Relaxed structures from a DFT study of interstitial H near the interface of amorphous SiO2 on amorphous InGaZnO4

They can include metastable forms and reference structures, such as a clean host or a free molecule. Learned potentials proposed many of the starting structures, and made any amorphous part.

A periodic cell (Ga20HIn20O150Si35Zn20, charge -1), relaxed in r2SCAN:
246
Lattice="11 0 0 0 11 0 0 0 26.3236" pbc="T T T"
O 5.804 1.708 0.239
Si 9.02 10.066 0.151
O 4.485 4.068 0.309
O 4.506 9.953 0.3
O 6.918 4.237 0.369
O 1.507 7.361 0.547
O 2.386 2.433 0.629
Zn 0.385 5.734 0.663
Ga 6.688 0.279 0.783
O 8.622 0.523 0.805
Zn 9.779 2.043 0.816
O 1.856 10.234 0.773
In 5.497 5.794 0.964
O 9.494 6.012 1.088
H 0.152 1.312 1.154
O 6.564 7.513 1.221
O 9.818 9.101 1.163
Zn 3.09 3.912 1.858
In 8.549 7.575 1.943
Ga 1.007 8.76 1.882
In 1.81 1.017 2.092
O 1.158 4.743 2.229
O 9.307 3.213 2.289
Zn 4.601 9.466 2.366
O 6.163 10.836 2.462
O 4.393 5.427 2.708
O 2.712 8.485 2.824
O 10.987 7.55 3.05
O 6.146 2.912 3.13
Ga 10.869 3.668 3.072
O 3.492 10.99 3.141
O 0.732 10.308 3.177
O 3.296 2.615 3.317
Zn 7.968 2.472 3.408
O 0.76 2.179 3.709
Zn 3.772 7.066 3.699
O 8.202 8.6 3.731
In 5.034 1.273 3.828
Ga 5.65 4.552 3.797
O 7.113 5.695 3.92
Zn 0.895 6.036 3.886
Zn 7.395 10.333 3.912
O 5.202 8.34 4.12
Ga 2.322 9.915 4.124
O 8.632 0.847 4.268
O 10.456 4.662 4.6
In 10.716 0.623 4.734
In 10.024 8.242 4.787
O 2.513 6.211 4.911
Zn 6.848 7.462 4.853
Ga 2.482 2.285 4.96
O 6.114 0.01 5.255
O 1.897 0.544 5.381
In 8.462 5.001 5.408
O 4.872 4.699 5.461
O 7.329 3.225 5.628
O 4.269 2.015 5.742
O 2.765 9.038 5.67
O 10.728 9.845 5.821
O 8.677 7.022 5.905
Zn 5.024 9.339 5.854
O 0.27 7.056 6.094
O 1.935 3.595 6.223
Ga 3.218 5.01 6.244
O 10.159 1.916 6.334
In 7.946 1.306 6.363
Zn 10.946 3.71 6.397
Ga 1.986 7.563 6.471
Ga 5.691 3.578 6.734
O 6.233 7.957 6.857
In 2.033 10.511 7.232
Ga 4.527 0.993 7.292
O 9.486 4.814 7.327
O 8.236 10.485 7.31
O 3.066 6.406 7.43
Ga 10.05 6.688 7.484
O 4.339 10.185 7.518
O 6.109 1.847 7.63
O 6.635 4.965 7.691
Zn 10.09 9.864 7.663
Ga 7.557 8.842 7.784
O 4.055 3.939 7.867
O 2.87 1.276 8.126
O 1.647 8.655 8.158
Zn 10.376 1.693 8.349
Zn 5.689 6.653 8.331
O 9.25 8.17 8.313
O 8.489 2.225 8.443
Ga 2.459 3.028 8.382
O 0.375 0.05 8.464
Ga 7.999 4.044 8.597
O 0.611 3.289 8.68
O 0.389 6.202 8.774
In 2.326 6.982 9.373
Ga 6.758 1.475 9.451
O 4.392 7.666 9.467
O 6.87 9.144 9.485
Ga 10.816 4.698 9.626
In 4.778 9.66 9.659
Zn 4.856 4.133 9.79
O 5.083 0.694 9.888
O 6.638 3.324 9.92
O 8.981 4.876 9.951
Zn 0.989 9.67 9.961
O 3.147 3.052 10.2
O 6.326 6.157 10.415
O 3.528 5.581 10.554
O 2.853 10.135 10.723
O 7.752 0.727 10.848
In 8.403 9.611 10.786
O 10.349 10.324 10.804
In 3.227 1.143 10.958
O 1.42 8.008 11.066
Ga 7.962 5.872 11.197
O 0.581 4.98 11.294
Ga 4.813 6.76 11.296
O 9.836 2.538 11.375
Zn 2.411 4.279 11.496
O 9.018 7.314 11.617
Ga 10.623 0.901 11.756
In 7.798 2.727 11.76
O 1.323 1.594 11.939
O 4.768 8.502 12.043
In 0.168 6.91 12.314
O 5.773 2.533 12.354
Zn 10.644 3.835 12.591
O 7.641 4.686 12.576
In 2.714 8.953 12.693
O 7.569 9.463 12.696
O 3.652 1.138 13.055
O 4.595 5.733 13.06
O 9.956 0.068 13.336
Zn 7.94 0.241 13.447
O 2.479 4.18 13.434
O 2.207 6.879 13.368
Si 5.162 1.556 13.531
Zn 8.531 7.936 13.49
Ga 5.776 9.223 13.494
O 5.976 0.144 13.637
O 10.264 5.501 13.615
O 10.422 8.401 13.651
O 1.386 10.17 13.757
O 8.249 2.102 13.928
In 5.992 4.242 13.878
Si 3.138 5.639 13.869
In 1.93 2.026 13.964
O 10.885 2.683 14.131
Si 10.838 9.901 14.1
O 6.713 7.831 14.406
O 4.099 9.249 14.494
O 5.154 2.548 14.782
Si 9.47 2.535 14.926
Si 9.769 5.441 15.154
O 8.687 6.648 15.405
O 9.075 4.017 15.476
O 6.357 5.361 15.505
O 3.428 5.676 15.464
Si 7.039 6.774 15.614
O 10.315 10.03 15.645
O 2.122 2.043 15.951
O 0.051 5.628 16.108
Si 4.069 9.727 16.058
O 9.686 1.538 16.179
O 5.38 10.648 16.264
O 2.755 10.547 16.5
O 7.886 10.739 16.591
Si 9.487 10.998 16.636
O 4.422 3.777 17.026
Si 3.616 5.153 16.988
O 6.68 7.438 17.044
Si 2.492 1.039 17.126
O 4.238 8.492 17.076
Si 6.488 0.217 17.273
O 6.337 1.825 17.393
O 2.125 4.978 17.62
Si 0.584 5.457 17.609
Si 4.985 2.575 17.915
O 4.479 6.143 17.946
Si 5.279 7.537 17.86
O 3.809 1.466 17.992
O 10.005 10.723 18.134
O 1.302 0.978 18.223
O 0.477 6.929 18.289
O 10.652 4.428 18.448
O 6.32 10.608 18.769
Si 10.96 0.67 19.034
O 10.075 1.998 19.317
O 5.71 8.12 19.319
O 5.371 3.165 19.383
O 2.5 7.999 19.642
Si 1.036 7.307 19.742
Si 10.409 3.506 19.754
Si 5.729 9.645 19.915
O 4.172 9.919 20.305
O 3.182 4.17 20.422
O 0.32 10.959 20.43
O 0.04 8.336 20.494
O 0.753 3.401 20.647
O 1.179 5.959 20.611
Si 4.756 3.922 20.651
O 9.23 4.116 20.697
O 5.394 5.397 20.899
Si 3.234 8.741 20.89
Si 1.777 4.546 21.095
Si 0.511 9.647 21.337
O 6.533 9.849 21.291
O 4.046 7.621 21.744
O 2.062 9.428 21.773
O 4.979 3.034 21.983
Si 5.046 6.406 22.12
Si 8.85 3.962 22.263
O 7.575 2.989 22.405
O 6.467 7.003 22.585
O 1.907 4.648 22.691
O 10.652 9.797 22.671
Si 6.558 10.383 22.843
O 5.995 0.902 22.996
Si 6.135 2.503 22.982
O 8.538 5.402 22.967
O 10.129 3.381 23.068
O 8.15 10.549 23.137
O 4.352 5.518 23.314
O 8.841 8.017 23.341
Si 7.806 6.776 23.444
Si 9.337 9.556 23.539
O 5.81 9.396 23.849
Si 2.964 4.873 23.884
O 5.96 3.192 24.441
Si 10.574 3.349 24.628
O 3.087 3.385 24.552
O 0.776 2.282 24.823
O 2.343 6.038 24.843
O 7.405 6.584 25.006
O 2.707 8.854 25.041
O 2.894 0.644 25.12
O 9.77 9.95 25.055
O 10.81 4.841 25.264
Si 2.319 2.177 25.355
O 9.24 2.913 25.485
Si 2.686 7.361 25.724
In 5.872 8.438 25.653
In 8.638 4.996 25.873
Si 3.014 10.212 25.937
Si 5.77 3.22 26.061
O 4.244 7.134 26.188
O 7.409 9.72 26.261

A periodic cell (Ga20HIn20O150Si35Zn20, net moment 1 μB), relaxed in r2SCAN:
246
Lattice="11 0 0 0 11 0 0 0 26.3236" pbc="T T T"
O 7.435 9.757 0.044
Si 9.062 10.078 0.15
O 5.869 1.756 0.333
O 4.501 4.089 0.321
O 6.934 4.298 0.318
O 4.456 9.975 0.35
O 2.378 2.501 0.618
Zn 0.373 5.744 0.642
O 1.455 7.398 0.559
O 8.733 0.555 0.793
O 1.771 10.302 0.769
Ga 6.822 0.371 0.869
Zn 9.705 2.198 0.887
In 5.516 5.828 0.937
O 9.484 6.061 1.037
O 9.881 9.136 1.185
H 0.135 1.578 1.258
O 6.629 7.512 1.281
Zn 3.055 3.978 1.819
Ga 0.812 8.854 1.841
In 1.745 1.105 2.084
In 8.619 7.583 2.06
O 1.084 4.828 2.294
Zn 4.635 9.568 2.318
O 9.225 3.251 2.425
O 6.207 10.954 2.532
O 4.36 5.485 2.683
O 2.36 8.488 2.898
O 10.699 7.615 3.14
O 3.435 10.997 3.061
O 6.103 3.035 3.152
Ga 10.78 3.784 3.164
O 0.628 10.466 3.186
O 3.2 2.635 3.255
Zn 3.555 7.098 3.518
Zn 7.913 2.627 3.643
In 4.936 1.377 3.683
O 0.703 2.32 3.832
Ga 5.626 4.673 3.801
Zn 0.753 6.163 3.916
O 4.996 8.391 3.901
O 8.096 8.671 3.857
O 7.129 5.788 4.014
Ga 2.235 9.981 4.093
Zn 7.283 10.432 4.105
O 8.558 0.894 4.412
Zn 6.599 7.556 4.626
O 10.313 4.802 4.687
In 10.704 0.692 4.757
Ga 2.434 2.375 4.942
O 2.419 6.28 4.903
In 9.919 8.368 4.946
O 5.709 0.013 5.271
O 1.975 0.609 5.37
O 4.891 4.875 5.477
O 7.375 3.267 5.625
O 4.341 2.249 5.656
In 8.308 5.204 5.679
O 2.743 9.106 5.651
Zn 4.808 9.24 5.773
O 10.837 9.927 5.884
O 1.943 3.677 6.224
Ga 3.191 5.084 6.18
O 0.245 7.14 6.166
O 8.647 7.259 6.314
O 10.238 1.976 6.406
Zn 10.938 3.816 6.36
In 8.105 1.405 6.486
Ga 1.982 7.635 6.467
O 6.114 7.937 6.618
Ga 5.635 3.568 6.667
Ga 4.699 0.843 6.87
O 8.246 10.354 7.023
In 2.085 10.58 7.261
O 9.537 4.891 7.435
O 3.196 6.507 7.373
Ga 7.624 8.664 7.549
O 4.355 10.14 7.533
O 6.146 1.789 7.565
O 6.702 4.979 7.586
Ga 10.135 6.801 7.644
Zn 10.085 9.994 7.705
O 4.122 4.042 7.882
Zn 5.33 6.649 7.924
O 3.096 1.305 7.968
O 1.691 8.678 8.168
Zn 10.494 1.781 8.423
Ga 2.603 2.998 8.374
O 0.444 0.109 8.51
O 8.537 2.23 8.482
O 9.368 8.303 8.549
Ga 8.01 4.078 8.628
O 0.743 3.302 8.717
O 0.476 6.213 8.837
O 6.926 9.051 9.264
Ga 6.705 1.521 9.359
In 2.385 7.026 9.396
O 4.466 7.6 9.447
Ga 10.872 4.684 9.622
In 4.873 9.605 9.58
Zn 4.919 4.232 9.812
O 6.662 3.319 9.896
O 9.03 4.798 10.017
Zn 1.029 9.662 9.971
O 5.269 0.581 10.102
O 3.269 2.988 10.202
O 6.323 5.978 10.542
O 3.496 5.576 10.567
In 8.551 9.124 10.579
O 7.738 0.685 10.741
O 2.919 10.097 10.67
O 10.32 10.245 10.751
In 3.309 1.087 10.987
O 1.439 7.995 11.102
O 9.804 2.361 11.337
O 0.605 4.882 11.31
Ga 7.974 5.757 11.271
Ga 4.837 6.697 11.317
Zn 2.449 4.197 11.479
O 9.068 7.2 11.597
Ga 10.669 0.767 11.761
In 7.793 2.686 11.788
O 1.355 1.507 11.921
O 4.779 8.431 12.031
O 5.788 2.468 12.346
In 0.261 6.811 12.367
Zn 10.637 3.729 12.545
O 7.586 9.367 12.48
O 7.704 4.591 12.664
In 2.756 8.905 12.703
O 3.695 1.062 13.085
O 4.611 5.651 13.071
Zn 8.008 0.091 13.338
O 9.997 10.955 13.334
O 2.502 4.101 13.419
O 2.239 6.809 13.374
Ga 5.813 9.165 13.443
Si 5.218 1.474 13.535
Zn 8.567 7.93 13.461
O 6.051 0.063 13.585
O 10.286 5.409 13.602
O 10.452 8.315 13.657
O 1.414 10.092 13.773
O 8.271 1.967 13.874
In 6.003 4.183 13.926
Si 3.157 5.556 13.876
In 1.95 1.965 13.961
O 10.884 2.589 14.071
Si 10.874 9.808 14.131
O 6.806 7.849 14.397
O 4.141 9.211 14.472
O 5.235 2.456 14.794
Si 9.474 2.439 14.881
Si 9.775 5.348 15.14
O 9.06 3.922 15.415
O 8.712 6.568 15.399
O 6.337 5.379 15.491
O 3.424 5.599 15.466
Si 7.077 6.761 15.611
O 10.327 9.945 15.662
O 2.134 2.009 15.941
Si 4.096 9.699 16.04
O 9.716 1.464 16.139
O 0.053 5.512 16.103
O 5.396 10.633 16.242
O 2.771 10.513 16.47
O 7.898 10.694 16.586
Si 9.498 10.939 16.638
O 4.44 3.733 17.029
Si 3.624 5.105 17.001
O 6.706 7.427 17.035
Si 2.498 0.997 17.117
O 4.265 8.462 17.054
Si 6.503 0.181 17.27
O 6.35 1.788 17.411
O 2.133 4.936 17.635
Si 0.587 5.413 17.614
Si 4.991 2.528 17.928
O 4.497 6.112 17.929
Si 5.298 7.507 17.85
O 3.815 1.418 17.982
O 10.005 10.709 18.144
O 1.3 0.947 18.203
O 0.484 6.909 18.241
O 10.646 4.422 18.484
O 6.337 10.561 18.759
Si 10.961 0.666 19.035
O 10.082 1.997 19.327
O 5.718 8.083 19.314
O 5.348 3.112 19.402
O 2.497 8 19.596
Si 1.035 7.305 19.696
Si 10.39 3.504 19.792
Si 5.738 9.61 19.912
O 4.18 9.897 20.284
O 3.152 4.125 20.437
O 0.039 8.336 20.448
O 0.324 10.96 20.433
O 1.183 5.959 20.569
O 0.719 3.411 20.706
Si 4.727 3.879 20.662
O 9.2 4.116 20.73
O 5.364 5.357 20.888
Si 3.228 8.726 20.854
Si 1.762 4.559 21.106
Si 0.513 9.633 21.314
O 6.528 9.817 21.298
O 4.027 7.597 21.709
O 2.063 9.408 21.747
O 4.951 3.007 22.003
Si 5.032 6.391 22.09
Si 8.818 3.95 22.296
O 7.55 2.97 22.423
O 6.466 6.998 22.501
O 1.901 4.729 22.698
O 10.662 9.768 22.658
Si 6.568 10.361 22.845
O 5.987 0.871 23
Si 6.112 2.473 22.992
O 10.105 3.377 23.09
O 8.482 5.367 23.071
O 8.164 10.54 23.128
O 4.365 5.536 23.323
O 8.839 7.994 23.29
Si 7.76 6.799 23.421
Si 9.34 9.528 23.51
Si 2.965 4.915 23.89
O 5.859 9.369 23.878
O 5.93 3.143 24.458
O 3.069 3.419 24.543
Si 10.565 3.369 24.643
O 0.757 2.292 24.84
O 2.375 6.068 24.885
O 7.328 6.681 24.987
O 9.759 9.878 25.046
O 2.893 0.68 25.146
O 2.683 8.889 25.074
O 10.826 4.872 25.244
Si 2.309 2.214 25.349
O 9.224 2.979 25.515
In 5.897 8.48 25.71
In 8.629 5.095 25.79
Si 2.669 7.402 25.768
Si 2.967 10.249 25.97
Si 5.79 3.241 26.074
O 4.227 7.204 26.273

A periodic cell (Ga20HIn20O150Si35Zn20, charge +1), relaxed in r2SCAN:
246
Lattice="11 0 0 0 11 0 0 0 26.3236" pbc="T T T"
O 4.705 10.298 0.024
Si 9.184 10.038 0.137
O 7.536 10.063 0.067
O 6.62 1.923 0.39
O 4.593 3.829 0.53
O 1.525 7.46 0.522
Zn 0.394 5.768 0.627
Ga 6.183 0.185 0.729
O 9.576 0.585 0.666
Zn 8.594 2.361 0.661
O 2.221 2.488 0.716
O 2.077 10.438 0.8
In 5.378 5.833 0.934
O 9.479 6.032 0.963
O 6.554 7.552 1.167
O 9.825 9.05 1.22
H 10.16 0.618 1.446
In 8.538 7.512 1.936
Zn 2.978 3.894 1.984
Ga 1.052 8.623 1.982
In 1.995 0.999 2.215
O 1.027 4.682 2.191
O 8.952 3.292 2.262
O 6.1 10.748 2.486
O 4.318 5.382 2.693
Zn 4.713 9.31 2.748
O 2.812 8.423 2.842
Ga 10.671 3.54 2.852
O 0.205 1.783 2.976
O 0.014 7.409 3.071
O 0.783 10.153 3.134
O 5.965 2.8 3.165
O 3.572 10.907 3.318
O 2.998 2.54 3.462
Zn 7.834 2.468 3.577
O 8.173 8.499 3.712
Ga 5.579 4.487 3.791
Zn 3.716 6.954 3.808
O 7.05 5.598 3.913
Zn 7.443 10.246 3.896
Zn 0.815 5.83 3.957
In 5.09 1.145 4.056
O 8.573 0.79 4.25
Ga 2.303 9.836 4.165
O 5.184 8.17 4.309
O 10.422 4.414 4.517
In 10.667 0.584 4.656
In 10.008 8.145 4.769
O 2.451 6.088 4.944
Zn 6.872 7.355 4.952
Ga 2.614 2.2 5.241
O 6.195 10.823 5.299
O 1.767 0.554 5.354
In 8.451 4.89 5.376
O 4.796 4.542 5.455
O 7.325 3.106 5.561
O 2.692 8.99 5.708
O 8.654 6.905 5.841
O 10.609 9.808 5.751
O 4.307 1.855 5.918
Zn 5.064 9.268 6.024
O 0.234 6.955 6.075
O 10.155 1.821 6.312
O 1.905 3.548 6.318
Ga 3.204 4.97 6.318
In 7.975 1.209 6.4
Zn 10.91 3.615 6.418
Ga 1.922 7.508 6.524
Ga 5.668 3.49 6.76
O 6.266 7.905 6.974
O 9.478 4.737 7.287
In 2.028 10.463 7.256
O 3.077 6.396 7.449
Ga 10.037 6.588 7.489
O 8.22 10.467 7.484
O 6.169 1.804 7.616
O 6.637 4.891 7.643
Zn 10.088 9.773 7.637
O 4.264 10.12 7.597
Ga 4.54 0.938 7.709
O 4.041 3.888 7.91
Ga 7.555 8.808 7.93
O 2.761 1.263 8.15
O 1.571 8.591 8.151
O 9.253 8.08 8.275
Zn 10.382 1.617 8.384
Zn 5.685 6.588 8.398
O 8.521 2.204 8.455
Ga 2.414 3.026 8.456
O 0.351 10.965 8.459
Ga 7.987 4.015 8.614
O 0.566 3.228 8.745
O 0.406 6.111 8.744
Ga 6.843 1.459 9.428
In 2.297 6.959 9.406
O 4.36 7.628 9.506
O 6.869 9.082 9.629
O 5.043 0.709 9.691
Ga 10.791 4.662 9.667
In 4.784 9.6 9.797
O 6.645 3.291 9.923
Zn 4.856 4.096 9.87
O 8.957 4.924 9.917
Zn 0.931 9.66 10.003
O 3.135 3.027 10.244
O 6.273 6.084 10.42
O 3.486 5.548 10.58
O 2.846 10.127 10.746
O 10.315 10.362 10.845
O 7.676 0.694 10.872
In 8.377 9.632 10.949
In 3.142 1.13 11.004
O 1.381 8.01 11.074
Ga 7.928 5.851 11.215
O 0.539 4.983 11.325
Ga 4.775 6.729 11.328
O 9.761 2.542 11.407
Zn 2.364 4.265 11.533
O 8.951 7.316 11.661
Ga 10.569 0.923 11.83
In 7.73 2.657 11.836
O 1.268 1.627 11.964
O 4.765 8.514 12.034
O 5.689 2.52 12.34
In 0.135 6.924 12.348
Zn 10.555 3.859 12.612
O 7.604 4.653 12.582
In 2.691 8.945 12.738
O 7.579 9.483 12.865
O 3.591 1.121 13.075
O 4.566 5.736 13.077
O 9.912 0.076 13.401
O 2.182 6.881 13.377
Si 5.1 1.55 13.539
O 2.451 4.184 13.462
Ga 5.748 9.209 13.535
O 5.921 0.146 13.645
O 10.221 5.523 13.639
Zn 8.503 7.89 13.568
O 10.399 8.411 13.683
O 1.357 10.186 13.746
Zn 7.899 0.212 13.767
In 5.955 4.237 13.903
Si 3.109 5.641 13.895
In 1.885 2.054 13.996
O 8.201 2.117 14.01
O 10.84 2.707 14.136
Si 10.822 9.908 14.136
O 6.605 7.748 14.393
O 4.059 9.231 14.504
O 5.104 2.547 14.784
Si 9.45 2.572 14.973
Si 9.74 5.478 15.184
O 8.631 6.672 15.396
O 9.069 4.052 15.528
O 3.405 5.675 15.484
O 6.346 5.303 15.552
Si 6.974 6.743 15.625
O 10.349 10.05 15.697
O 2.091 2.055 15.972
O 0.014 5.718 16.129
Si 4.029 9.715 16.073
O 9.707 1.573 16.212
O 5.359 10.616 16.258
O 7.876 10.791 16.444
O 2.719 10.548 16.494
Si 9.484 0.031 16.644
Si 3.568 5.141 17.011
O 6.628 7.429 17.043
Si 2.448 1.033 17.136
O 4.366 3.761 17.053
O 4.194 8.486 17.096
Si 6.489 0.208 17.224
O 6.295 1.807 17.38
O 2.067 4.979 17.627
Si 0.554 5.546 17.63
Si 4.944 2.549 17.921
Si 5.234 7.523 17.871
O 3.771 1.437 18.005
O 4.431 6.133 17.968
O 1.239 0.971 18.209
O 9.896 10.793 18.178
O 0.541 7.036 18.276
O 10.563 4.587 18.492
O 6.441 10.552 18.707
Si 10.89 0.75 19.038
O 10.037 2.107 19.287
O 5.706 8.099 19.323
O 5.346 3.124 19.394
O 2.579 8.131 19.61
Si 1.127 7.417 19.717
Si 10.317 3.616 19.759
Si 5.843 9.629 19.882
O 4.322 9.994 20.331
O 3.101 4.055 20.386
O 0.252 0.076 20.455
O 0.14 8.436 20.497
Si 4.68 3.887 20.632
O 1.302 6.061 20.571
O 0.635 3.537 20.682
O 9.107 4.172 20.72
O 5.245 5.395 20.858
Si 3.31 8.858 20.866
Si 1.757 4.603 21.064
O 6.712 9.801 21.232
Si 0.588 9.767 21.319
O 2.157 9.617 21.71
O 4.034 7.694 21.758
O 4.923 3.045 21.995
Si 4.998 6.435 22.067
Si 8.805 4.003 22.296
O 6.476 6.98 22.415
O 7.504 3.088 22.537
O 1.92 4.724 22.663
O 10.803 9.869 22.711
O 6.039 0.867 22.848
Si 6.71 10.395 22.754
Si 6.067 2.466 22.963
O 10.124 3.428 23.035
O 8.894 8.084 22.951
O 8.531 5.443 23.093
O 8.286 10.647 23.101
O 4.363 5.592 23.336
Si 7.822 6.927 23.257
Si 9.418 9.557 23.422
O 6.035 9.39 23.804
Si 2.91 5.057 23.873
O 5.725 2.922 24.489
Si 10.537 3.412 24.604
O 2.317 6.323 24.719
O 2.941 3.68 24.75
O 0.701 2.328 24.874
O 7.505 6.962 24.862
O 9.737 9.644 25.014
O 2.953 0.904 25.084
O 2.779 9.069 25.062
O 10.856 4.903 25.205
O 9.097 3.12 25.34
Si 2.24 2.36 25.419
In 8.675 5.283 25.571
In 6.075 8.483 25.606
Si 2.71 7.556 25.688
Si 3.102 10.466 25.867
Si 5.878 3.261 26.053
O 4.266 7.277 26.162
O 6.868 4.552 26.318

A periodic cell (Ga20HIn20O150Si35Zn20, charge +1), relaxed in r2SCAN:
246
Lattice="11 0 0 0 11 0 0 0 26.3236" pbc="T T T"
O 6.884 4.572 0.001
O 4.724 10.327 0.02
O 9.735 0.608 0.085
O 7.592 10.091 0.065
O 6.68 1.931 0.387
O 4.613 3.818 0.526
O 1.54 7.497 0.53
Zn 8.674 2.289 0.626
Zn 0.434 5.797 0.624
Ga 6.214 0.196 0.719
O 2.197 2.5 0.745
O 2.076 10.453 0.803
In 5.414 5.844 0.947
O 9.525 6.081 0.956
O 6.644 7.54 1.127
O 9.884 9.181 1.203
In 8.636 7.599 1.931
Zn 3.003 3.907 2.001
Ga 1.039 8.71 1.964
In 1.979 1.012 2.245
O 9.051 3.188 2.228
O 1.058 4.733 2.2
O 6.106 10.775 2.473
O 4.333 5.406 2.686
Zn 4.702 9.358 2.76
Ga 10.71 3.593 2.89
O 2.781 8.459 2.851
O 6.02 2.84 3.149
O 10.97 7.489 3.056
O 0.794 10.231 3.149
O 0.43 1.965 3.272
O 3.573 10.926 3.323
O 3.143 2.545 3.458
Zn 7.873 2.491 3.575
O 8.181 8.546 3.705
Ga 5.59 4.51 3.794
Zn 3.704 6.983 3.788
O 7.054 5.625 3.917
Zn 0.794 5.911 3.947
Zn 7.435 10.288 3.9
In 5.08 1.209 4.034
Ga 2.303 9.866 4.19
O 8.593 0.81 4.266
O 5.181 8.191 4.283
O 10.379 4.512 4.51
In 10.683 0.608 4.688
In 9.992 8.189 4.799
O 2.442 6.12 4.929
Zn 6.867 7.391 4.926
Ga 2.612 2.221 5.213
O 6.165 10.86 5.277
O 1.811 0.558 5.386
In 8.418 4.936 5.415
O 4.799 4.58 5.453
O 7.326 3.127 5.559
O 2.718 8.999 5.717
O 10.665 9.827 5.776
O 4.315 1.905 5.93
O 8.636 6.957 5.861
Zn 5.052 9.294 6.007
O 0.23 6.982 6.077
O 10.161 1.858 6.328
O 1.899 3.571 6.281
Ga 3.193 4.99 6.298
In 7.982 1.243 6.407
Zn 10.908 3.656 6.376
Ga 1.922 7.532 6.525
Ga 5.651 3.496 6.75
O 6.251 7.924 6.957
O 9.485 4.766 7.293
In 2.038 10.482 7.272
O 3.063 6.404 7.442
O 8.228 10.465 7.429
Ga 10.044 6.616 7.504
O 6.177 1.818 7.623
O 6.643 4.899 7.63
O 4.271 10.142 7.597
Ga 4.545 0.959 7.701
Zn 10.094 9.801 7.655
O 4.038 3.914 7.909
Ga 7.556 8.817 7.903
O 2.773 1.282 8.174
O 1.576 8.609 8.159
O 9.255 8.105 8.289
Zn 10.401 1.653 8.38
Zn 5.685 6.598 8.38
O 8.527 2.214 8.46
Ga 2.426 3.046 8.466
O 0.359 10.992 8.472
Ga 7.986 4.022 8.616
O 0.584 3.255 8.746
O 0.405 6.139 8.758
Ga 6.841 1.468 9.436
In 2.305 6.97 9.405
O 4.369 7.634 9.495
O 6.873 9.1 9.604
O 5.05 0.718 9.696
Ga 10.796 4.678 9.666
In 4.789 9.608 9.781
O 6.649 3.302 9.926
Zn 4.864 4.113 9.87
O 8.961 4.926 9.919
Zn 0.941 9.665 10.005
O 3.153 3.04 10.253
O 6.277 6.087 10.415
O 3.487 5.562 10.581
O 2.856 10.128 10.739
O 10.319 10.352 10.842
O 7.687 0.696 10.871
In 8.382 9.621 10.931
In 3.152 1.133 10.991
O 1.391 8.014 11.079
Ga 7.93 5.853 11.214
O 0.546 4.987 11.325
Ga 4.781 6.734 11.323
O 9.772 2.542 11.403
Zn 2.372 4.274 11.535
O 8.956 7.317 11.655
Ga 10.574 0.919 11.818
In 7.743 2.663 11.834
O 1.275 1.621 11.954
O 4.773 8.513 12.03
O 5.703 2.516 12.341
In 0.143 6.922 12.347
Zn 10.571 3.854 12.61
O 7.606 4.657 12.581
In 2.699 8.944 12.731
O 7.581 9.478 12.847
O 3.6 1.117 13.065
O 4.569 5.734 13.076
O 9.92 0.074 13.393
O 2.187 6.879 13.382
Si 5.108 1.545 13.535
O 2.455 4.18 13.462
Ga 5.756 9.205 13.531
O 5.928 0.14 13.647
O 10.221 5.518 13.633
Zn 8.509 7.891 13.563
Zn 7.906 0.211 13.732
O 10.405 8.408 13.678
O 1.365 10.184 13.741
In 5.957 4.233 13.899
Si 3.114 5.637 13.894
In 1.892 2.043 13.986
O 8.208 2.111 14.001
O 10.848 2.7 14.135
Si 10.83 9.905 14.127
O 6.625 7.754 14.399
O 4.068 9.22 14.5
O 5.105 2.542 14.781
Si 9.456 2.563 14.967
Si 9.746 5.466 15.178
O 8.643 6.664 15.404
O 9.072 4.042 15.523
O 6.351 5.303 15.546
O 3.413 5.665 15.484
Si 6.987 6.739 15.626
O 10.357 10.043 15.689
O 2.093 2.035 15.964
O 0.029 5.691 16.117
Si 4.037 9.698 16.068
O 9.707 1.562 16.207
O 5.364 10.6 16.26
O 7.882 10.772 16.445
O 2.724 10.527 16.488
Si 9.488 0.018 16.635
Si 3.578 5.125 17.008
O 6.637 7.416 17.048
Si 2.455 1.013 17.125
O 4.383 3.748 17.052
O 4.202 8.468 17.09
Si 6.498 0.191 17.223
O 6.305 1.79 17.377
O 2.079 4.948 17.624
Si 0.568 5.521 17.617
Si 4.952 2.529 17.915
Si 5.24 7.509 17.87
O 3.778 1.418 17.992
O 4.434 6.119 17.969
O 1.252 0.948 18.207
O 9.904 10.773 18.168
O 0.564 7.015 18.255
O 10.568 4.574 18.486
O 6.449 10.539 18.709
Si 10.898 0.728 19.026
O 10.05 2.088 19.271
O 5.706 8.087 19.325
O 5.343 3.091 19.395
O 2.594 8.136 19.588
Si 10.317 3.596 19.745
Si 1.154 7.397 19.692
Si 5.851 9.616 19.883
O 4.334 9.985 20.341
O 0.247 0.052 20.447
O 3.092 3.964 20.435
O 1.36 6.04 20.537
O 0.157 8.404 20.476
Si 4.679 3.84 20.64
O 0.621 3.532 20.686
O 9.1 4.129 20.709
O 5.202 5.365 20.84
Si 3.316 8.847 20.858
Si 1.758 4.58 21.071
O 6.72 9.789 21.235
Si 0.593 9.738 21.297
O 2.159 9.605 21.7
O 4.017 7.673 21.752
O 4.969 3.012 22.001
Si 4.967 6.402 22.052
Si 8.821 3.952 22.287
O 6.448 6.928 22.394
O 7.552 3 22.545
O 1.884 4.74 22.673
O 10.795 9.818 22.688
O 8.874 8 22.777
Si 6.714 10.357 22.766
O 6.055 0.829 22.897
Si 6.099 2.43 22.982
O 10.16 3.414 23.029
O 8.514 5.384 23.069
O 8.296 10.568 23.129
Si 7.814 6.867 23.196
O 4.338 5.561 23.325
Si 9.405 9.427 23.348
O 6.024 9.343 23.799
Si 2.884 5.062 23.881
O 5.754 2.924 24.497
Si 10.545 3.451 24.602
O 2.337 6.335 24.741
O 2.886 3.679 24.757
O 7.545 6.962 24.807
O 0.646 2.293 24.948
O 9.695 9.328 24.945
O 2.934 0.916 25.1
O 2.802 9.083 25.072
O 10.901 4.927 25.193
O 9.103 3.183 25.337
Si 2.222 2.362 25.452
In 8.688 5.321 25.592
In 6.124 8.472 25.608
Si 2.734 7.572 25.708
H 10.459 0.903 25.826
Si 3.119 10.477 25.881
Si 5.913 3.266 26.063
O 4.291 7.292 26.184
Si 9.238 10.015 26.318
